Relaxed structures from a DFT study of the reaction O-H* + O-ZnEt* → (O)2Zn* + C2H6 (later ligand exchange; following O-H* + ZnEt2 → O-ZnEt* + C2H6; the grafted Zn is bonded to one O and two OH of the surface) on hydroxylated α-Al2O3(0001), with 15.3 bridging OH per nm²

They can include metastable forms and reference structures, such as a clean host or a free molecule. Learned potentials proposed many of the starting structures, and made any amorphous part.

A slab (Al49C2H25O84Zn), relaxed in r2SCAN+rVV10 with the first 35 atoms held:
161
Lattice="12.5758 0 0 -6.2879 10.891 0 0 0 25" pbc="T T F"
Al 0.001 0 6
Al 8.085 1.556 6
Al 3.594 3.112 6
Al -0.897 4.668 6
Al 7.187 6.224 6
Al 2.696 7.78 6
Al -1.796 9.335 6
O 11.002 0.59 6.137
O 1.299 1.069 6.137
O 3.871 1.453 6.137
O 6.511 2.146 6.137
O 9.383 2.625 6.137
O -0.621 3.009 6.137
O 2.019 3.702 6.137
O 4.892 4.181 6.137
O 7.464 4.565 6.137
O -2.472 5.258 6.137
O 0.401 5.737 6.137
O 2.972 6.121 6.137
O 5.612 6.814 6.137
O -4.091 7.293 6.137
O -1.519 7.677 6.137
O 1.121 8.369 6.137
O 3.994 8.848 6.137
O 6.565 9.233 6.137
O -3.37 9.925 6.137
O -0.498 10.404 6.137
O 2.074 10.789 6.137
Al 5.391 1.038 7.002
Al 0.899 2.594 7.002
Al 8.984 4.149 7.002
Al 4.492 5.705 7.002
Al 0.001 7.261 7.002
Al -4.491 8.817 7.002
Al 3.594 10.373 7.002
Al 2.695 0.517 7.28
Al 10.779 2.074 7.281
Al 6.29 3.63 7.28
Al 1.796 5.19 7.28
Al -2.693 6.743 7.28
Al 5.389 8.297 7.28
Al 0.9 9.854 7.282
O 4.272 0.069 8.284
O 6.786 0.56 8.279
O 9.599 0.933 8.279
O -0.216 1.62 8.283
O 2.295 2.115 8.284
O 5.104 2.489 8.281
O 7.87 3.175 8.281
O 10.386 3.667 8.281
O 0.613 4.041 8.28
O 3.377 4.731 8.276
O 5.893 5.224 8.277
O 8.703 5.597 8.279
O -1.117 6.291 8.276
O 1.4 6.784 8.276
O 4.212 7.157 8.274
O 6.973 7.842 8.281
O -3.094 8.34 8.277
O -0.287 8.716 8.275
O 2.481 9.403 8.278
O 4.993 9.893 8.277
O -4.776 10.269 8.281
Al 3.593 3.116 9.142
Al 6.285 10.887 9.149
Al 8.087 1.552 9.153
Al -0.899 4.672 9.15
Al 7.194 6.218 9.151
Al 2.699 7.784 9.164
Al -1.797 9.334 9.153
Al 5.385 1.04 9.613
Al 0.895 2.593 9.608
Al 8.987 4.144 9.615
Al 4.499 5.71 9.6
Al -0.002 7.272 9.609
Al -4.494 8.809 9.612
Al 3.586 10.365 9.615
O 0.203 5.621 10.439
O 2.985 6.349 10.435
O 1.304 8.271 10.448
O 8.357 0.124 10.462
O 11.183 0.469 10.471
O 1.103 0.963 10.476
O 3.854 1.685 10.472
O 6.691 2.036 10.469
O 9.202 2.517 10.473
O -0.609 3.214 10.487
O 2.195 3.607 10.479
O 4.708 4.077 10.463
O 7.468 4.783 10.464
O -2.279 5.132 10.471
O 5.806 6.692 10.463
O 8.309 7.182 10.469
O -1.522 7.904 10.459
O 3.802 8.74 10.471
O 6.557 9.443 10.462
O -3.192 9.812 10.468
O -0.694 10.305 10.469
Al 1.795 5.262 11.338
Al 2.682 0.513 11.371
Al 10.783 2.061 11.4
Al 6.296 3.627 11.391
Al -2.671 6.734 11.389
Al 5.374 8.27 11.388
Al 0.898 9.854 11.386
Al 8.062 1.574 11.726
Al 3.585 3.146 11.7
Al -0.892 4.667 11.728
Al 7.181 6.237 11.722
Al -1.823 9.366 11.731
Al 6.244 10.858 11.717
Al 2.634 7.778 11.77
O 4.037 0.015 12.62
O 6.927 0.452 12.601
O 9.602 1.096 12.569
O 2.378 2.07 12.616
O 5.097 2.656 12.574
O 7.662 3.096 12.629
O -2.006 3.539 12.622
O 3.206 4.669 12.622
O 6.047 5.108 12.606
H 3.957 5.292 12.624
O 8.725 5.76 12.569
O -1.281 6.202 12.608
O 1.534 6.644 12.564
H -0.496 6.784 12.611
O 4.214 7.298 12.558
O 6.768 7.752 12.627
O -2.93 8.218 12.62
H 7.522 8.364 12.642
O -0.28 8.898 12.557
O 2.261 9.327 12.633
O 5.125 9.738 12.608
H 3.022 9.931 12.649
O -4.769 10.444 12.555
H 4.797 0.621 12.653
O -0.453 1.457 12.672
H 1.078 3.416 12.705
H 8.409 3.718 12.653
O 0.672 4.293 12.655
H 0.391 1.911 12.752
H 7.288 0.163 13.441
H 6.42 4.83 13.446
H -2.516 7.927 13.437
H 5.497 9.462 13.448
H 9.77 1.332 13.481
H 2.748 1.784 13.458
H 5.245 2.923 13.482
H -1.634 3.29 13.471
H 8.886 6.014 13.477
H 4.376 7.514 13.476
H -0.057 9.038 13.476
H -4.563 10.581 13.478
Zn 1.763 5.599 14.082
H 3.164 3.202 15.319
H 4.201 4.579 15.639
C 2.071 5.006 15.893
C 3.288 4.075 15.968
H 1.18 4.48 16.253
H 2.211 5.852 16.572
H 3.47 3.7 16.981

A slab (Al49C2H25O84Zn), relaxed in r2SCAN+rVV10 with the first 35 atoms held:
161
Lattice="12.5758 0 0 -6.2879 10.891 0 0 0 25" pbc="T T F"
Al 0.001 0 6
Al 8.085 1.556 6
Al 3.594 3.112 6
Al -0.897 4.668 6
Al 7.187 6.224 6
Al 2.696 7.78 6
Al -1.796 9.335 6
O 11.002 0.59 6.137
O 1.299 1.069 6.137
O 3.871 1.453 6.137
O 6.511 2.146 6.137
O 9.383 2.625 6.137
O -0.621 3.009 6.137
O 2.019 3.702 6.137
O 4.892 4.181 6.137
O 7.464 4.565 6.137
O -2.472 5.258 6.137
O 0.401 5.737 6.137
O 2.972 6.121 6.137
O 5.612 6.814 6.137
O -4.091 7.293 6.137
O -1.519 7.677 6.137
O 1.121 8.369 6.137
O 3.994 8.848 6.137
O 6.565 9.233 6.137
O -3.37 9.925 6.137
O -0.498 10.404 6.137
O 2.074 10.789 6.137
Al 5.391 1.038 7.002
Al 0.899 2.594 7.002
Al 8.984 4.149 7.002
Al 4.492 5.705 7.002
Al 0.001 7.261 7.002
Al -4.491 8.817 7.002
Al 3.594 10.373 7.002
Al 2.695 0.517 7.281
Al 10.779 2.074 7.281
Al 6.29 3.63 7.28
Al 1.796 5.19 7.28
Al -2.694 6.743 7.28
Al 5.389 8.297 7.281
Al 0.9 9.854 7.282
O 4.271 0.07 8.285
O 6.786 0.56 8.279
O 9.599 0.933 8.279
O -0.216 1.62 8.283
O 2.295 2.115 8.284
O 5.104 2.489 8.282
O 7.87 3.175 8.281
O 10.385 3.668 8.28
O 0.614 4.041 8.28
O 3.377 4.731 8.277
O 5.893 5.224 8.277
O 8.702 5.598 8.278
O -1.118 6.291 8.275
O 1.399 6.784 8.275
O 4.212 7.157 8.275
O 6.973 7.842 8.281
O -3.094 8.34 8.277
O -0.288 8.716 8.275
O 2.481 9.403 8.278
O 4.993 9.893 8.277
O -4.776 10.269 8.281
Al 3.592 3.115 9.144
Al -0.899 4.672 9.148
Al 6.285 10.887 9.148
Al 8.087 1.551 9.153
Al 7.194 6.218 9.151
Al 2.699 7.783 9.164
Al -1.797 9.334 9.153
Al 5.385 1.04 9.613
Al 0.894 2.593 9.608
Al 8.986 4.144 9.614
Al 4.499 5.71 9.601
Al -0.002 7.271 9.609
Al -4.494 8.809 9.612
Al 3.586 10.364 9.616
O 0.202 5.622 10.437
O 2.986 6.348 10.436
O 1.304 8.27 10.449
O 8.357 0.123 10.462
O 11.183 0.469 10.471
O 1.102 0.963 10.477
O 3.854 1.685 10.474
O 6.691 2.036 10.468
O 9.201 2.517 10.473
O -0.613 3.213 10.483
O 2.196 3.607 10.479
O 4.706 4.079 10.466
O 7.468 4.783 10.464
O -2.281 5.132 10.47
O 5.806 6.692 10.463
O 8.309 7.182 10.468
O -1.522 7.904 10.46
O 3.802 8.739 10.471
O 6.557 9.443 10.462
O -3.192 9.813 10.468
O -0.694 10.305 10.469
Al 1.795 5.261 11.34
Al 2.682 0.514 11.373
Al 10.782 2.06 11.401
Al 6.296 3.628 11.389
Al -2.672 6.735 11.388
Al 5.375 8.269 11.389
Al 0.899 9.852 11.386
Al 8.062 1.573 11.726
Al 3.584 3.149 11.705
Al -0.898 4.666 11.722
Al 7.181 6.237 11.722
Al -1.823 9.366 11.731
Al 6.244 10.857 11.716
Al 2.637 7.778 11.77
O 4.037 0.015 12.621
O 6.928 0.451 12.602
O 9.602 1.097 12.571
O 2.376 2.07 12.618
O 5.099 2.653 12.572
O 7.662 3.095 12.629
O -2.005 3.538 12.625
O 0.665 4.289 12.637
O 3.194 4.663 12.638
O 6.049 5.107 12.607
H 3.935 5.298 12.646
O 8.726 5.76 12.568
O -1.281 6.201 12.607
O 1.539 6.645 12.563
H -0.502 6.79 12.602
O 4.216 7.296 12.557
O 6.769 7.752 12.627
O -2.929 8.217 12.62
H 7.522 8.364 12.641
O -0.281 8.896 12.557
O 2.262 9.327 12.632
O 5.125 9.738 12.607
H 3.022 9.932 12.649
O -4.769 10.444 12.555
H 4.797 0.622 12.652
O -0.454 1.456 12.671
H 1.074 3.414 12.696
H 8.41 3.715 12.654
H 0.391 1.909 12.757
H 7.296 0.16 13.44
H 6.43 4.829 13.443
H -2.515 7.926 13.437
H 5.492 9.464 13.45
H 9.771 1.339 13.481
H 2.742 1.789 13.463
H 5.264 2.917 13.477
H -1.623 3.292 13.471
H 8.887 6.013 13.476
H 4.375 7.505 13.477
H -0.059 9.045 13.475
H -4.562 10.574 13.479
Zn 1.648 5.602 14.089
H 0.634 3.025 15.321
H -0.555 4.259 15.698
C 1.507 4.95 15.899
C 0.424 3.867 15.989
H 2.471 4.541 16.22
H 1.28 5.76 16.598
H 0.321 3.458 17

A slab (Al49C2H25O84Zn), relaxed in r2SCAN+rVV10 with the first 35 atoms held:
161
Lattice="12.5758 0 0 -6.2879 10.891 0 0 0 25" pbc="T T F"
Al 0.001 0 6
Al 8.085 1.556 6
Al 3.594 3.112 6
Al -0.897 4.668 6
Al 7.187 6.224 6
Al 2.696 7.78 6
Al -1.796 9.335 6
O 11.002 0.59 6.137
O 1.299 1.069 6.137
O 3.871 1.453 6.137
O 6.511 2.146 6.137
O 9.383 2.625 6.137
O -0.621 3.009 6.137
O 2.019 3.702 6.137
O 4.892 4.181 6.137
O 7.464 4.565 6.137
O -2.472 5.258 6.137
O 0.401 5.737 6.137
O 2.972 6.121 6.137
O 5.612 6.814 6.137
O -4.091 7.293 6.137
O -1.519 7.677 6.137
O 1.121 8.369 6.137
O 3.994 8.848 6.137
O 6.565 9.233 6.137
O -3.37 9.925 6.137
O -0.498 10.404 6.137
O 2.074 10.788 6.137
Al 5.39 1.038 7.002
Al 0.899 2.594 7.002
Al 8.984 4.149 7.002
Al 4.492 5.705 7.002
Al 0.001 7.261 7.002
Al -4.49 8.817 7.002
Al 3.594 10.373 7.002
Al 2.695 0.517 7.281
Al 10.779 2.074 7.282
Al 6.291 3.63 7.28
Al 1.796 5.19 7.28
Al -2.693 6.743 7.28
Al 5.389 8.298 7.281
Al 0.899 9.853 7.282
O 4.271 0.069 8.285
O 6.786 0.56 8.279
O 9.599 0.933 8.279
O -0.216 1.62 8.283
O 2.295 2.115 8.284
O 5.104 2.489 8.281
O 7.87 3.175 8.282
O 10.386 3.667 8.281
O 0.613 4.041 8.28
O 3.377 4.731 8.276
O 5.893 5.224 8.277
O 8.703 5.598 8.279
O -1.117 6.291 8.276
O 1.399 6.784 8.276
O 4.212 7.157 8.275
O 6.973 7.842 8.281
O -3.094 8.34 8.277
O -0.287 8.716 8.275
O 2.481 9.403 8.278
O 4.992 9.893 8.277
O -4.777 10.269 8.281
Al 3.593 3.115 9.142
Al 6.285 10.886 9.149
Al 8.087 1.552 9.153
Al -0.899 4.672 9.15
Al 7.194 6.218 9.151
Al 2.699 7.784 9.164
Al -1.797 9.334 9.154
Al 5.385 1.04 9.613
Al 0.894 2.593 9.608
Al 8.987 4.144 9.615
Al 4.499 5.71 9.6
Al -0.002 7.272 9.609
Al -4.494 8.809 9.612
Al 3.586 10.365 9.616
O 0.202 5.621 10.439
O 2.985 6.348 10.435
O 1.304 8.271 10.448
O 8.357 0.124 10.462
O 11.183 0.469 10.471
O 1.102 0.963 10.476
O 3.854 1.684 10.472
O 6.69 2.036 10.469
O 9.201 2.517 10.473
O -0.609 3.214 10.487
O 2.195 3.606 10.479
O 4.708 4.077 10.462
O 7.468 4.783 10.464
O -2.28 5.132 10.471
O 5.805 6.692 10.463
O 8.309 7.182 10.469
O -1.522 7.904 10.459
O 3.801 8.74 10.471
O 6.557 9.443 10.462
O -3.192 9.812 10.469
O -0.694 10.305 10.469
Al 1.795 5.262 11.338
Al 2.682 0.513 11.372
Al 10.782 2.061 11.4
Al 6.296 3.627 11.391
Al -2.67 6.734 11.389
Al 5.374 8.269 11.388
Al 0.898 9.853 11.387
Al 8.062 1.573 11.726
Al 3.585 3.146 11.7
Al -0.892 4.667 11.729
Al 7.181 6.237 11.722
Al -1.823 9.366 11.732
Al 6.243 10.858 11.717
Al 2.633 7.778 11.77
O 4.036 0.015 12.621
O 6.927 0.452 12.601
O 9.602 1.097 12.57
O 2.378 2.07 12.617
O 5.097 2.656 12.575
O 7.662 3.096 12.629
O -2.006 3.538 12.623
O 3.206 4.669 12.622
O 6.047 5.108 12.606
H 3.957 5.293 12.623
O 8.725 5.76 12.569
O -1.281 6.202 12.608
O 1.533 6.644 12.563
H -0.495 6.783 12.611
O 4.214 7.297 12.558
O 6.767 7.751 12.627
O -2.929 8.217 12.621
H 7.521 8.364 12.642
O -0.281 8.898 12.557
O 2.261 9.327 12.633
O 5.124 9.739 12.607
O -4.769 10.444 12.555
H 4.797 0.621 12.654
O -0.453 1.457 12.672
H 1.077 3.416 12.704
H 8.409 3.717 12.654
O 0.672 4.293 12.655
H 3.021 9.931 12.65
H 0.391 1.91 12.753
H 7.288 0.165 13.442
H 6.422 4.829 13.444
H -2.512 7.926 13.436
H 5.492 9.465 13.45
H 9.767 1.339 13.481
H 2.748 1.785 13.458
H 5.244 2.929 13.481
H -1.631 3.288 13.471
H 8.885 6.017 13.477
H 4.376 7.51 13.477
H -0.056 9.038 13.475
H -4.562 10.578 13.478
Zn 1.767 5.598 14.08
H 3.25 3.251 15.336
H 4.233 4.669 15.649
C 2.087 5.017 15.894
C 3.338 4.133 15.979
H 1.215 4.459 16.251
H 2.192 5.87 16.57
H 3.531 3.772 16.996

A slab (Al49C2H25O84Zn), relaxed in r2SCAN+rVV10 with the first 35 atoms held:
161
Lattice="12.5758 0 0 -6.2879 10.891 0 0 0 25" pbc="T T F"
Al 0.001 0 6
Al 8.085 1.556 6
Al 3.594 3.112 6
Al -0.897 4.668 6
Al 7.187 6.224 6
Al 2.696 7.78 6
Al -1.796 9.335 6
O 11.002 0.59 6.137
O 1.299 1.069 6.137
O 3.871 1.453 6.137
O 6.511 2.146 6.137
O 9.383 2.625 6.137
O -0.621 3.009 6.137
O 2.019 3.702 6.137
O 4.892 4.181 6.137
O 7.464 4.565 6.137
O -2.472 5.258 6.137
O 0.401 5.737 6.137
O 2.972 6.121 6.137
O 5.612 6.814 6.137
O -4.091 7.293 6.137
O -1.519 7.677 6.137
O 1.121 8.369 6.137
O 3.994 8.848 6.137
O 6.565 9.233 6.137
O -3.37 9.925 6.137
O -0.498 10.404 6.137
O 2.074 10.789 6.137
Al 5.391 1.038 7.002
Al 0.899 2.594 7.002
Al 8.984 4.149 7.002
Al 4.492 5.705 7.002
Al 0.001 7.261 7.002
Al -4.491 8.817 7.002
Al 3.594 10.373 7.002
Al 2.695 0.517 7.281
Al 10.779 2.074 7.281
Al 6.29 3.63 7.28
Al 1.796 5.19 7.28
Al -2.693 6.743 7.28
Al 5.389 8.298 7.281
Al 0.9 9.854 7.282
O 4.272 0.069 8.284
O 6.786 0.56 8.279
O 9.599 0.933 8.279
O -0.216 1.62 8.283
O 2.295 2.115 8.284
O 5.104 2.489 8.281
O 7.87 3.175 8.281
O 10.386 3.668 8.281
O 0.613 4.041 8.28
O 3.378 4.731 8.276
O 5.893 5.224 8.277
O 8.703 5.598 8.279
O -1.117 6.291 8.275
O 1.4 6.784 8.276
O 4.212 7.157 8.275
O 6.973 7.842 8.281
O -3.094 8.34 8.277
O -0.287 8.716 8.275
O 2.481 9.403 8.278
O 4.993 9.893 8.277
O -4.776 10.269 8.281
Al 3.593 3.116 9.143
Al -0.899 4.672 9.149
Al 6.285 10.887 9.149
Al 8.087 1.552 9.152
Al 7.194 6.218 9.151
Al 2.699 7.783 9.164
Al -1.797 9.334 9.154
Al 5.385 1.04 9.613
Al 0.895 2.593 9.608
Al 8.987 4.144 9.614
Al 4.499 5.71 9.6
Al -0.002 7.272 9.609
Al -4.494 8.81 9.612
Al 3.586 10.364 9.615
O 0.203 5.621 10.439
O 2.986 6.348 10.436
O 1.304 8.27 10.449
O 8.357 0.123 10.462
O 11.183 0.469 10.471
O 1.102 0.963 10.476
O 3.854 1.685 10.473
O 6.691 2.036 10.468
O 9.201 2.517 10.472
O -0.61 3.214 10.485
O 2.196 3.608 10.478
O 4.707 4.078 10.464
O 7.468 4.783 10.464
O -2.28 5.132 10.47
O 5.806 6.692 10.463
O 8.309 7.182 10.468
O -1.522 7.904 10.459
O 3.802 8.739 10.472
O 6.557 9.443 10.463
O -3.193 9.812 10.469
O -0.694 10.305 10.469
Al 1.795 5.261 11.34
Al 2.682 0.514 11.375
Al 10.782 2.061 11.399
Al 6.297 3.628 11.388
Al -2.671 6.734 11.388
Al 5.375 8.269 11.388
Al 0.898 9.853 11.387
Al 8.063 1.573 11.725
Al 3.585 3.147 11.701
Al -0.894 4.666 11.726
Al 7.181 6.237 11.721
Al -1.823 9.367 11.731
Al 6.243 10.858 11.717
Al 2.636 7.778 11.771
O 4.036 0.014 12.621
O 6.928 0.451 12.602
O 9.602 1.096 12.57
O 2.372 2.072 12.609
O 5.1 2.652 12.57
O 7.662 3.095 12.629
O -2.006 3.538 12.622
O 0.669 4.29 12.648
O 3.202 4.665 12.631
O 6.048 5.107 12.605
H 3.948 5.294 12.634
O 8.725 5.76 12.568
O -1.281 6.201 12.608
O 1.537 6.645 12.566
H -0.5 6.788 12.608
O 4.216 7.296 12.557
O 6.768 7.751 12.627
O -2.929 8.217 12.62
H 7.521 8.364 12.643
O -0.281 8.897 12.558
O 2.261 9.326 12.633
O 5.124 9.739 12.607
H 3.022 9.931 12.65
O -4.77 10.444 12.557
H 4.794 0.623 12.655
O -0.453 1.459 12.671
H 0.392 1.912 12.746
H 1.08 3.414 12.694
H 8.409 3.716 12.654
H 7.295 0.161 13.44
H 6.426 4.829 13.442
H -2.515 7.927 13.437
H 5.492 9.465 13.45
H 9.767 1.34 13.48
H 2.712 1.817 13.473
H 5.265 2.908 13.477
H -1.628 3.287 13.468
H 8.886 6.016 13.476
H 4.379 7.507 13.476
H -0.06 9.045 13.476
H -4.564 10.586 13.48
Zn 1.718 5.601 14.086
H 1.37 2.86 15.357
H 3.097 3.207 15.363
C 2.154 3.421 15.877
C 1.856 4.925 15.887
H 0.925 5.114 16.431
H 2.637 5.453 16.442
H 2.235 2.999 16.885

A slab (Al49H19O84Zn), relaxed in r2SCAN+rVV10 with the first 35 atoms held:
153
Lattice="12.5758 0 0 -6.2879 10.891 0 0 0 25" pbc="T T F"
Al 0.001 0 6
Al 8.085 1.556 6
Al 3.594 3.112 6
Al -0.897 4.668 6
Al 7.187 6.224 6
Al 2.696 7.78 6
Al -1.796 9.335 6
O 11.002 0.59 6.137
O 1.299 1.069 6.137
O 3.871 1.453 6.137
O 6.511 2.146 6.137
O 9.383 2.625 6.137
O -0.621 3.009 6.137
O 2.019 3.702 6.137
O 4.892 4.181 6.137
O 7.464 4.565 6.137
O -2.472 5.258 6.137
O 0.401 5.737 6.137
O 2.972 6.121 6.137
O 5.612 6.814 6.137
O -4.091 7.293 6.137
O -1.519 7.677 6.137
O 1.121 8.369 6.137
O 3.994 8.848 6.137
O 6.565 9.233 6.137
O -3.37 9.925 6.137
O -0.498 10.404 6.137
O 2.074 10.789 6.137
Al 5.391 1.038 7.002
Al 0.899 2.594 7.002
Al 8.984 4.149 7.002
Al 4.492 5.705 7.002
Al 0.001 7.261 7.002
Al -4.491 8.817 7.002
Al 3.594 10.373 7.002
Al 2.694 0.521 7.279
Al 10.781 2.077 7.28
Al 6.287 3.632 7.279
Al 1.797 5.187 7.285
Al -2.695 6.74 7.282
Al 5.39 8.297 7.28
Al 0.901 9.853 7.28
O 4.278 0.064 8.281
O 6.788 0.556 8.278
O 9.6 0.931 8.272
O -0.216 1.624 8.278
O 2.297 2.117 8.275
O 5.105 2.486 8.277
O 7.867 3.175 8.276
O 10.381 3.671 8.277
O 0.611 4.051 8.285
O 3.376 4.733 8.274
O 5.89 5.226 8.273
O 8.697 5.6 8.275
O -1.116 6.293 8.291
O 1.395 6.786 8.286
O 4.209 7.157 8.275
O 6.974 7.845 8.279
O -3.087 8.334 8.285
O -0.286 8.712 8.285
O 2.476 9.395 8.286
O 4.994 9.894 8.276
O -4.772 10.267 8.275
Al 0.006 0.004 9.147
Al 8.09 1.556 9.141
Al 3.589 3.116 9.147
Al -1.793 9.335 9.144
Al -0.903 4.667 9.17
Al 7.186 6.219 9.152
Al 2.702 7.77 9.166
Al 5.386 1.044 9.605
Al 0.895 2.609 9.617
Al 8.974 4.151 9.608
Al 4.489 5.704 9.611
Al -0.004 7.252 9.61
Al -4.498 8.808 9.609
Al 3.602 10.366 9.603
O 8.373 0.13 10.445
O 11.187 0.476 10.46
O 1.107 0.969 10.458
O 3.865 1.67 10.456
O 6.696 2.028 10.464
O 9.195 2.519 10.458
O -0.626 3.233 10.472
O 2.203 3.594 10.47
O 4.71 4.067 10.451
O 7.451 4.784 10.454
O -2.3 5.137 10.461
O 0.2 5.642 10.502
O 2.977 6.341 10.453
O 5.799 6.705 10.456
O 8.298 7.183 10.469
O -1.505 7.903 10.518
O 1.276 8.263 10.496
O 3.804 8.741 10.465
O 6.566 9.46 10.458
O -3.192 9.821 10.456
O -0.681 10.303 10.481
Al 0.94 9.887 11.338
Al 2.676 0.531 11.379
Al 10.781 2.062 11.379
Al 6.284 3.627 11.378
Al -2.717 6.707 11.424
Al 5.399 8.307 11.386
Al 1.819 5.195 11.457
Al 12.552 0.02 11.719
Al 8.07 1.597 11.712
Al 3.578 3.12 11.708
Al 7.132 6.243 11.724
Al -1.867 9.376 11.699
Al -0.96 4.677 11.756
Al 2.708 7.762 11.759
O 4.276 7.327 12.54
O 4.058 0.001 12.623
O 6.977 0.439 12.623
H 4.777 0.657 12.626
O 9.598 1.078 12.557
O -0.423 1.537 12.625
O 2.433 1.999 12.591
H 0.323 2.161 12.648
O 5.12 2.617 12.551
O 7.657 3.102 12.622
O 10.503 3.505 12.608
H 8.401 3.729 12.639
O 0.6 4.226 12.599
O 3.191 4.592 12.635
O 6.014 5.097 12.604
O 8.642 5.742 12.565
O 6.77 7.777 12.621
O -2.973 8.239 12.598
H 7.541 8.369 12.634
O 2.267 9.319 12.607
O 5.135 9.789 12.6
H 3.029 9.924 12.643
O -4.77 10.438 12.561
H 3.901 5.247 12.713
O -1.471 6.125 12.688
O 1.711 6.62 12.662
O -0.336 9.016 12.709
Zn 0.015 7.128 12.905
H 7.495 0.146 13.38
H 2.8 1.74 13.438
H -1.669 3.237 13.437
H 6.427 4.817 13.424
H 5.508 9.486 13.431
H 9.778 1.357 13.454
H 5.271 2.903 13.452
H 0.859 4.486 13.484
H 8.903 5.905 13.469
H 4.418 7.45 13.476
H -2.678 7.977 13.472
H -0.273 9.622 13.452
H -4.614 10.709 13.464
